Relaxed structures: OsO2Cl2

Sheets with different numbers of (001) layers were taken from layered OsO2Cl2, stacked as in the bulk. Indices refer to the conventional cell of the ordered crystal (I4/mmm). Each sheet stands free in vacuum, and its atoms and in-plane lattice relaxed.

OsO2Cl2 (I4/mmm), spin-polarized, relaxed in r2SCAN+D3(BJ):
{"group": "I4/mmm", "cell": {"a": 3.692, "c": 14.083}, "sites": [["Cl", "4e", 0, 0, 0.1646], ["O", "4c", 0, 0.5, 0], ["Os", "2a", 0, 0, 0]]}

OsO2Cl2 (I4/mmm), spin-polarized, relaxed in rVV10:
{"group": "I4/mmm", "cell": {"a": 3.742, "c": 13.731}, "sites": [["Cl", "4e", 0, 0, 0.1719], ["O", "4c", 0, 0.5, 0], ["Os", "2a", 0, 0, 0]]}

OsO2Cl2 (I4/mmm), spin-polarized, relaxed in r2SCAN+D3(BJ)-ATM:
{"group": "I4/mmm", "cell": {"a": 3.693, "c": 14.155}, "sites": [["Cl", "4e", 0, 0, 0.1638], ["O", "4c", 0, 0.5, 0], ["Os", "2a", 0, 0, 0]]}

A sheet of OsO2Cl2 (I4/mmm), 1 layer, spin-polarized, relaxed in r2SCAN+D3(BJ):
5
Lattice="3.6984 0 0 0 3.6984 0 0 0 17.7219" pbc="T T F"
Cl 0 0 6.548
Os 0 0 8.861
O 1.849 0 8.861
O 0 1.849 8.861
Cl 0 0 11.174

A sheet of OsO2Cl2 (I4/mmm), 1 layer, spin-polarized, relaxed in rVV10 (doubtful):
5
Lattice="3.7405 0 0 0 3.7405 0 0 0 17.7219" pbc="T T F"
Cl 0 0 6.504
Os 0 0 8.861
O 1.87 0 8.861
O 0 1.87 8.861
Cl 0 0 11.218

A sheet of OsO2Cl2 (I4/mmm), 1 layer, spin-polarized, relaxed in r2SCAN+D3(BJ)-ATM:
5
Lattice="3.6984 0 0 0 3.6984 0 0 0 17.7219" pbc="T T F"
Cl 0 0 6.548
Os 0 0 8.861
O 1.849 0 8.861
O 0 1.849 8.861
Cl 0 0 11.174

A sheet of OsO2Cl2 (I4/mmm), 2 layers, spin-polarized, relaxed in r2SCAN+D3(BJ):
10
Lattice="3.6978 0 0 0 3.6978 0 0 0 24.5876" pbc="T T F"
Cl 0 0 6.449
Os 0 0 8.763
O 1.849 0 8.764
O 0 1.849 8.764
Cl 0 0 11.076
Cl 1.849 1.849 13.511
O 1.849 0 15.824
O 0 1.849 15.824
Os 1.849 1.849 15.824
Cl 1.849 1.849 18.139

A sheet of OsO2Cl2 (I4/mmm), 2 layers, spin-polarized, relaxed in rVV10 (doubtful):
10
Lattice="3.7417 0 0 0 3.7417 0 0 0 24.5876" pbc="T T F"
Cl 0 0 6.509
Os 0 0 8.864
O 1.871 0 8.868
O 0 1.871 8.868
Cl 0 0 11.227
Cl 1.871 1.871 13.36
O 1.871 0 15.72
O 0 1.871 15.72
Os 1.871 1.871 15.723
Cl 1.871 1.871 18.078

A sheet of OsO2Cl2 (I4/mmm), 2 layers, spin-polarized, relaxed in r2SCAN+D3(BJ)-ATM:
10
Lattice="3.6983 0 0 0 3.6983 0 0 0 24.5876" pbc="T T F"
Cl 0 0 6.428
Os 0 0 8.743
O 1.849 0 8.743
O 0 1.849 8.743
Cl 0 0 11.056
Cl 1.849 1.849 13.531
O 1.849 0 15.845
O 0 1.849 15.845
Os 1.849 1.849 15.845
Cl 1.849 1.849 18.159

A sheet of OsO2Cl2 (I4/mmm), 3 layers, spin-polarized, relaxed in r2SCAN+D3(BJ):
15
Lattice="3.6977 0 0 0 3.6977 0 0 0 31.4533" pbc="T T F"
Cl 0 0 6.345
Os 0 0 8.659
O 1.849 0 8.659
O 0 1.849 8.659
Cl 0 0 10.971
Cl 1.849 1.849 13.412
O 1.849 0 15.727
O 0 1.849 15.727
Os 1.849 1.849 15.727
Cl 1.849 1.849 18.041
Cl 0 0 20.482
Os 0 0 22.794
O 1.849 0 22.794
O 0 1.849 22.794
Cl 0 0 25.109

A sheet of OsO2Cl2 (I4/mmm), 3 layers, spin-polarized, relaxed in rVV10 (doubtful):
15
Lattice="3.7421 0 0 0 3.7421 0 0 0 31.4533" pbc="T T F"
Cl 0 0 6.519
Os 0 0 8.873
O 1.871 0 8.877
O 0 1.871 8.877
Cl 0 0 11.236
Cl 1.871 1.871 13.367
O 1.871 0 15.727
O 0 1.871 15.727
Os 1.871 1.871 15.727
Cl 1.871 1.871 18.086
Cl 0 0 20.218
Os 0 0 22.58
O 1.871 0 22.576
O 0 1.871 22.576
Cl 0 0 24.935

A sheet of OsO2Cl2 (I4/mmm), 3 layers, spin-polarized, relaxed in r2SCAN+D3(BJ)-ATM:
15
Lattice="3.6986 0 0 0 3.6986 0 0 0 31.4533" pbc="T T F"
Cl 0 0 6.316
Os 0 0 8.63
O 1.849 0 8.63
O 0 1.849 8.63
Cl 0 0 10.943
Cl 1.849 1.849 13.412
O 1.849 0 15.727
O 0 1.849 15.727
Os 1.849 1.849 15.727
Cl 1.849 1.849 18.042
Cl 0 0 20.511
Os 0 0 22.824
O 1.849 0 22.823
O 0 1.849 22.823
Cl 0 0 25.138
